Relaxed structures from a DFT study of these cases:
- a Si dangling bond (backed by three Si, a model of the Pb1 centre) with added O near the interface of SiO2 on Si(001)
- a Si dangling bond (backed by three Si, a model of the Pb1 centre) near the interface of SiO2 on Si(001)

They can include metastable forms and reference structures, such as a clean host or a free molecule. Learned potentials proposed many of the starting structures, and made any amorphous part.

A periodic cell (H5O87Si166, charge -1), relaxed in HSE06:
258
Lattice="12.1738 0 0 0 12.1738 0 -0.3008 0.1299 29.8115" pbc="T T T"
O 5.981 6.078 0.14
O 0.952 8.33 0.07
Si 9.272 11.229 0.139
O 3.817 1.397 0.272
Si 2.457 8.949 0.43
O 10.375 10.101 0.523
Si 6.956 10.562 0.513
Si 2.275 0.924 0.575
Si 5.314 1.89 0.741
Si 4.492 5.563 0.654
Si 7.456 6.655 0.707
Si 11.706 7.694 0.676
Si 11.904 3.912 0.78
Si 9.558 3.284 0.928
O 9.819 0.299 1.027
Si 2.33 10.981 1.709
Si 3.518 7.343 1.848
Si 7.172 8.64 1.936
Si 6.122 0.054 1.97
Si 1.114 2.431 1.981
Si 8.411 4.981 2.049
Si 12.089 5.878 2.018
Si 10.876 9.449 1.952
Si 4.827 3.735 2.074
Si 9.639 1.381 2.231
Si 0.507 10.421 3.176
Si 4.175 11.57 3.173
Si 2.924 3.145 3.33
Si 1.763 6.643 3.277
Si 5.33 8.008 3.258
Si 9.006 9.1 3.347
Si 6.639 4.293 3.423
Si 10.235 5.559 3.412
Si 7.792 0.695 3.471
Si 11.566 1.774 3.458
Si 3.535 1.221 4.579
Si 1.118 8.554 4.554
Si 4.743 9.803 4.642
Si 10.865 3.675 4.702
Si 2.36 4.918 4.736
Si 5.981 6.182 4.657
Si 8.434 10.966 4.692
Si 12.117 12.109 4.739
Si 7.2 2.495 4.808
Si 9.637 7.355 4.773
Si 1.769 0.616 6.031
Si 5.323 1.839 6.03
Si 11.513 7.974 6.026
Si 2.922 9.158 5.983
Si 6.583 10.37 6.023
Si 9.058 3.081 6.094
Si 0.511 4.304 6.052
Si 4.195 5.528 6.053
Si 7.79 6.738 6.071
Si 10.253 11.557 6.062
Si 9.661 1.232 7.405
Si 1.13 2.458 7.378
Si 4.766 3.676 7.392
Si 8.423 4.91 7.424
Si 12.092 6.137 7.392
Si 3.557 7.355 7.385
Si 7.195 8.562 7.417
Si 10.873 9.757 7.427
Si 2.348 10.969 7.386
Si 5.976 12.198 7.385
Si 7.813 0.64 8.736
Si 11.483 1.862 8.749
Si 2.946 3.079 8.745
Si 1.743 6.726 8.749
Si 6.592 4.274 8.761
Si 10.264 5.527 8.753
Si 5.379 7.94 8.771
Si 9.034 9.146 8.776
Si 0.522 10.396 8.762
Si 4.162 11.576 8.75
Si -0.084 0.057 10.118
Si 3.551 1.247 10.093
Si 7.224 2.46 10.114
Si 10.888 3.696 10.108
Si 2.362 4.9 10.112
Si 5.978 6.094 10.132
Si 9.629 7.307 10.137
Si 1.114 8.549 10.091
Si 4.775 9.768 10.115
Si 8.427 11 10.1
Si 5.382 1.847 11.443
Si 2.939 9.138 11.438
Si 1.735 0.663 11.481
Si 9.053 3.104 11.463
Si 0.559 4.277 11.47
Si 4.16 5.495 11.516
Si 7.806 6.677 11.505
Si 11.471 7.928 11.456
Si 6.601 10.399 11.456
Si 10.25 11.629 11.454
Si 9.672 1.3 12.817
Si 4.797 3.638 12.844
Si -0.042 6.102 12.803
Si 3.523 7.348 12.845
Si 7.179 8.55 12.777
Si 10.825 9.77 12.762
Si 2.322 10.961 12.761
Si 5.989 12.226 12.821
Si 1.177 2.485 12.89
Si 8.436 4.862 12.915
Si 8.982 9.2 14.105
Si 0.493 10.324 14.084
Si 4.132 11.554 14.117
Si 7.82 0.751 14.154
Si 11.487 1.902 14.208
Si 10.348 5.508 14.177
Si 1.729 6.696 14.239
Si 5.365 7.979 14.151
Si 3.043 3.012 14.282
Si 6.568 4.223 14.273
Si 9.713 7.403 15.415
Si 8.365 11.067 15.423
Si -0.105 12.152 15.413
Si 5.97 6.166 15.475
Si 1.049 8.544 15.549
Si 4.767 9.785 15.53
Si 3.585 1.097 15.616
Si 10.917 3.712 15.632
Si 2.498 4.896 15.593
Si 7.138 2.391 15.743
Si 7.937 6.598 16.633
Si 10.276 11.429 16.711
Si 1.775 0.097 16.796
Si 2.833 9.35 16.807
Si 6.433 10.928 16.755
Si 8.878 3.56 16.878
Si 0.682 4.317 16.921
Si 11.246 8.454 16.867
Si 5.528 1.039 16.991
Si 4.303 5.575 17.002
O 8.283 5.071 17.107
O 10.731 9.948 17.235
O 2.322 10.816 17.306
O 0.396 5.764 17.605
H 4.79 4.349 17.7
H 10.031 0.132 17.886
O 7.845 7.635 17.887
O 3.085 8.419 18.145
O 6.872 10.159 18.149
O 1.275 0.759 18.196
O 1.062 3.335 18.168
O 9.206 3.114 18.419
O 11.337 7.832 18.373
Si 4.155 7.297 18.644
Si 11.698 6.338 18.833
Si 7.032 8.684 18.798
Si 1.596 2.087 19.037
O 10.359 5.464 18.974
O 5.548 8.069 18.953
Si 4.608 1.323 19.208
O 3.206 2.182 19.233
Si 9.665 4.146 19.589
O 4.308 12.011 19.816
O 3.733 6.707 20.12
O 5.644 2.094 20.186
O 0.394 6.326 20.17
O 7.85 8.842 20.176
O 0.793 1.978 20.437
O 10.771 3.402 20.458
O 8.415 4.635 20.456
H 2.125 11.005 20.625
O 6.091 5.724 20.796
O 10.602 0.879 21.149
O 8.012 1.459 21.111
H 2.412 7.956 21.059
O 8.74 11.149 21.142
Si 3.459 11.386 21.078
Si 11.547 2.203 21.176
Si 4.719 6.351 21.381
Si 6.555 2.011 21.52
Si 7.274 4.916 21.538
Si 8.13 9.701 21.52
Si 0.535 6.966 21.644
Si 9.131 0.439 21.68
O 1.696 8.082 21.686
O 4.21 10.096 21.693
O 11.319 7.662 22.046
O 6.718 3.507 22.104
O 3.357 0.345 22.228
O 5.063 7.7 22.181
O 4.023 5.23 22.304
O 6.723 9.817 22.285
O 9.191 9.017 22.499
O 5.863 1.071 22.647
O 0.816 5.718 22.628
Si 5.244 9.252 22.59
O 11.792 2.685 22.696
O 7.768 5.811 22.789
Si 4.342 1.134 23.232
O 3.904 2.681 23.161
O 9.969 4.576 23.203
Si 10.389 8.237 23.22
O 9.068 0.527 23.292
Si 3.888 4.228 23.57
Si 11.02 3.529 23.841
Si 8.956 5.643 23.878
O 9.736 7.034 24.088
Si 1.102 5.335 24.163
O 11.283 9.149 24.214
O 5.012 9.41 24.184
O 2.466 4.506 24.26
O 11.352 0.267 24.465
Si 9.895 0.941 24.614
O 4.258 0.468 24.705
O 10.134 2.533 24.74
O -0.074 4.357 24.706
O 5.051 4.5 24.664
O 1.19 6.685 25.019
O 1.731 11.986 25.002
O 4.827 7.031 25.095
O 8.415 5.111 25.292
Si 5.449 8.483 25.451
O 7.072 8.478 25.609
Si 0.251 12.155 25.627
Si 4.956 5.61 25.842
Si 11.187 9.368 25.831
Si 3.12 12.269 25.803
O 9.144 0.468 25.931
O 9.602 9.379 26.092
O -0.249 10.748 26.287
Si 1.167 7.397 26.472
O 2.292 8.546 26.506
O 0.344 1.306 26.595
O 11.899 8.133 26.614
Si 8.077 9.272 26.616
O 6.286 5.747 26.729
O 7.505 10.777 26.707
O 3.355 10.997 26.749
O 2.933 1.39 26.765
Si 7.756 5.089 26.766
O 3.692 5.229 26.752
O 4.819 8.916 26.864
O 7.453 3.581 27.227
Si 8.295 12.098 27.183
Si 3.372 9.48 27.298
Si 1.582 1.927 27.486
O 1.769 3.551 27.628
O 1.417 6.212 27.569
O 7.307 1.069 27.717
Si 2.5 5.01 27.809
O 8.72 5.906 27.778
O 8.184 8.497 28.026
Si 7.298 2.514 28.424
O 9.292 11.702 28.385
Si 8.725 7.184 28.812
O 2.958 9.344 28.85
O 1.289 1.228 28.916
O 5.711 10.53 29.105
H -0.165 4.278 29.184
O 5.919 2.57 29.284
O 3.182 5.177 29.269
O 8.573 2.817 29.365
O 10.253 7.43 29.36

A periodic cell (H5O87Si166, charge +1), relaxed in HSE06:
258
Lattice="12.1738 0 0 0 12.1738 0 -0.3008 0.1299 29.8115" pbc="T T T"
O 0.981 8.311 0.011
Si 9.677 11.214 0.025
O 5.98 6.026 0.115
O 3.8 1.44 0.2
Si 2.46 8.971 0.399
Si 2.264 0.946 0.54
O 10.931 10.341 0.483
Si 4.466 5.565 0.633
Si 11.74 7.678 0.636
Si 5.252 2.022 0.7
Si 7.496 6.452 0.67
Si 7.63 10.152 0.688
Si 11.93 3.916 0.763
O 6.54 11.309 0.818
Si 9.606 3.273 0.932
O 9.627 0.302 0.984
Si 2.334 11.001 1.685
Si 3.51 7.356 1.807
Si 11.068 9.49 1.924
Si 6.021 0.236 1.982
Si 1.122 2.432 1.967
Si 12.105 5.879 1.997
Si 7.247 8.334 2.021
Si 4.783 3.791 2.098
Si 8.429 4.888 2.094
Si 9.632 1.378 2.23
Si 0.603 10.413 3.243
Si 4.149 11.574 3.179
Si 2.906 3.142 3.342
Si 1.776 6.643 3.265
Si 5.282 7.991 3.271
Si 9.114 9.163 3.266
Si 11.581 1.743 3.431
Si 6.621 4.275 3.438
Si 10.258 5.558 3.398
Si 7.782 0.714 3.464
Si 3.534 1.232 4.593
Si 1.17 8.533 4.581
Si 4.761 9.816 4.64
Si 10.873 3.658 4.68
Si 2.359 4.921 4.736
Si 5.987 6.174 4.665
Si 9.674 7.373 4.733
Si 8.434 10.972 4.662
Si 7.178 2.49 4.828
Si -0.039 12.111 4.751
Si 1.778 0.618 6.047
Si 0.51 4.299 6.043
Si 7.812 6.766 6.042
Si 11.533 7.984 6.021
Si 2.957 9.15 6.002
Si 6.601 10.366 6.017
Si 10.257 11.557 6.046
Si 5.315 1.832 6.051
Si 9.064 3.078 6.079
Si 4.194 5.526 6.057
Si 9.662 1.231 7.395
Si 1.137 2.463 7.38
Si 4.769 3.679 7.398
Si 8.435 4.921 7.396
Si 12.089 6.132 7.383
Si 3.576 7.349 7.399
Si 7.207 8.564 7.415
Si 10.875 9.76 7.42
Si 2.361 10.966 7.391
Si 5.986 12.191 7.386
Si 7.821 0.641 8.733
Si 11.486 1.859 8.742
Si 2.949 3.083 8.749
Si 6.605 4.284 8.747
Si 10.265 5.526 8.746
Si 1.743 6.726 8.742
Si 5.395 7.937 8.776
Si 9.042 9.147 8.774
Si 0.527 10.397 8.757
Si 4.173 11.571 8.754
Si -0.08 0.056 10.112
Si 3.558 1.247 10.09
Si 7.231 2.467 10.102
Si 10.888 3.695 10.1
Si 2.362 4.904 10.111
Si 5.988 6.092 10.133
Si 9.631 7.305 10.132
Si 1.114 8.547 10.085
Si 4.783 9.765 10.117
Si 8.432 11.001 10.097
Si 5.389 1.852 11.435
Si 11.472 7.926 11.449
Si 2.94 9.135 11.431
Si 10.254 11.63 11.449
Si 1.74 0.662 11.474
Si 9.055 3.106 11.458
Si 0.558 4.276 11.464
Si 4.163 5.496 11.511
Si 7.812 6.677 11.505
Si 6.607 10.399 11.455
Si 5.992 0.055 12.814
Si 9.672 1.301 12.812
Si 4.797 3.639 12.839
Si -0.043 6.101 12.797
Si 3.524 7.347 12.841
Si 7.181 8.55 12.775
Si 10.824 9.767 12.754
Si 2.324 10.96 12.752
Si 1.179 2.484 12.881
Si 8.436 4.862 12.912
Si 7.821 0.752 14.149
Si 5.365 7.979 14.147
Si 8.982 9.201 14.101
Si 0.493 10.322 14.072
Si 4.133 11.555 14.109
Si 11.489 1.904 14.198
Si 10.348 5.51 14.171
Si 1.728 6.694 14.233
Si 3.041 3.013 14.275
Si 6.567 4.223 14.269
Si 9.71 7.403 15.41
Si 8.363 11.068 15.418
Si -0.109 12.15 15.396
Si 5.965 6.164 15.472
Si 1.045 8.543 15.538
Si 4.766 9.786 15.522
Si 3.581 1.096 15.607
Si 10.916 3.715 15.622
Si 2.494 4.894 15.588
Si 7.135 2.389 15.738
Si 7.934 6.593 16.627
Si 10.275 11.433 16.702
Si 1.766 0.096 16.784
Si 2.827 9.351 16.795
Si 6.432 10.926 16.75
Si 8.879 3.557 16.867
Si 0.675 4.322 16.917
Si 11.243 8.457 16.86
Si 5.523 1.036 16.983
Si 4.297 5.569 16.998
O 8.283 5.066 17.096
O 10.731 9.952 17.222
O 2.319 10.818 17.292
O 0.4 5.768 17.606
H 4.787 4.341 17.69
H 10.035 0.141 17.873
O 7.84 7.629 17.881
O 3.072 8.417 18.129
O 6.871 10.153 18.142
O 1.249 0.753 18.178
O 1.04 3.332 18.159
O 9.217 3.109 18.405
O 11.332 7.836 18.365
Si 4.14 7.297 18.634
Si 11.694 6.344 18.829
Si 7.021 8.675 18.787
O 5.535 8.066 18.935
Si 1.571 2.079 19.023
O 10.36 5.464 18.969
Si 4.586 1.321 19.193
O 3.181 2.169 19.216
Si 9.656 4.148 19.576
O 4.302 12.005 19.806
O 3.714 6.724 20.116
O 5.604 2.11 20.174
O 0.379 6.346 20.175
O 7.821 8.817 20.178
O 0.767 1.973 20.424
O 8.39 4.64 20.419
O 10.743 3.409 20.477
H 2.113 10.992 20.605
O 6.062 5.729 20.79
O 10.57 0.866 21.102
O 7.973 1.445 21.06
H 2.396 7.946 21.069
O 8.715 11.13 21.111
Si 3.442 11.388 21.062
Si 11.518 2.188 21.156
Si 4.695 6.362 21.376
Si 6.53 2.015 21.493
Si 7.255 4.915 21.507
Si 8.107 9.689 21.508
Si 9.097 0.43 21.62
Si 0.524 6.957 21.656
O 1.71 8.043 21.734
O 4.192 10.112 21.714
O 6.712 3.506 22.086
O 11.324 7.677 22.079
O 3.325 0.364 22.2
O 5.04 7.701 22.199
O 3.993 5.244 22.302
O 6.71 9.814 22.295
O 9.167 9.013 22.499
O 5.838 1.081 22.631
O 0.77 5.689 22.628
Si 5.229 9.256 22.59
O 11.752 2.625 22.696
O 7.763 5.809 22.758
O 9.025 0.531 23.236
Si 4.314 1.145 23.199
O 3.882 2.694 23.168
O 9.964 4.557 23.192
Si 10.358 8.233 23.225
Si 3.865 4.242 23.562
Si 10.994 3.492 23.83
Si 8.945 5.628 23.842
O 9.711 7.022 24.09
Si 1.064 5.305 24.156
O 5.009 9.416 24.198
O 2.452 4.521 24.277
O 11.205 9.156 24.258
O 11.262 0.214 24.487
Si 9.822 0.927 24.568
O 4.214 0.464 24.674
O 10.09 2.507 24.74
O -0.091 4.303 24.706
O 5.033 4.526 24.656
O 1.119 6.657 25.025
O 1.665 11.994 24.965
O 4.811 7.057 25.175
O 8.389 5.085 25.252
Si 5.43 8.514 25.473
Si 0.195 12.145 25.62
O 7.054 8.522 25.674
Si 3.059 12.28 25.747
O 8.985 0.431 25.844
Si 4.943 5.604 25.855
Si 11.158 9.363 25.865
O 9.578 9.392 26.216
O -0.263 10.737 26.317
Si 1.116 7.362 26.47
O 2.256 8.509 26.509
O 0.291 1.299 26.585
O 11.866 8.123 26.645
O 2.885 1.387 26.733
Si 7.755 5.053 26.721
O 6.283 5.704 26.743
Si 8.057 9.259 26.704
O 3.283 11.007 26.712
O 3.685 5.215 26.772
O 4.804 8.998 26.89
O 7.473 10.748 26.98
O 7.485 3.537 27.195
Si 3.302 9.489 27.247
Si 8.324 12.107 27.199
Si 1.537 1.919 27.459
O 1.736 3.538 27.627
O 1.39 6.193 27.578
O 8.736 5.891 27.721
Si 2.475 4.99 27.802
O 7.36 1.03 27.858
O 8.106 8.467 28.126
O 9.482 11.744 28.289
Si 7.32 2.533 28.439
Si 8.735 7.114 28.799
O 3.006 9.41 28.842
O 1.254 1.212 28.895
H -0.168 4.268 29.158
O 5.921 2.629 29.268
O 3.152 5.154 29.273
O 10.242 7.457 29.347
O 8.589 2.872 29.367
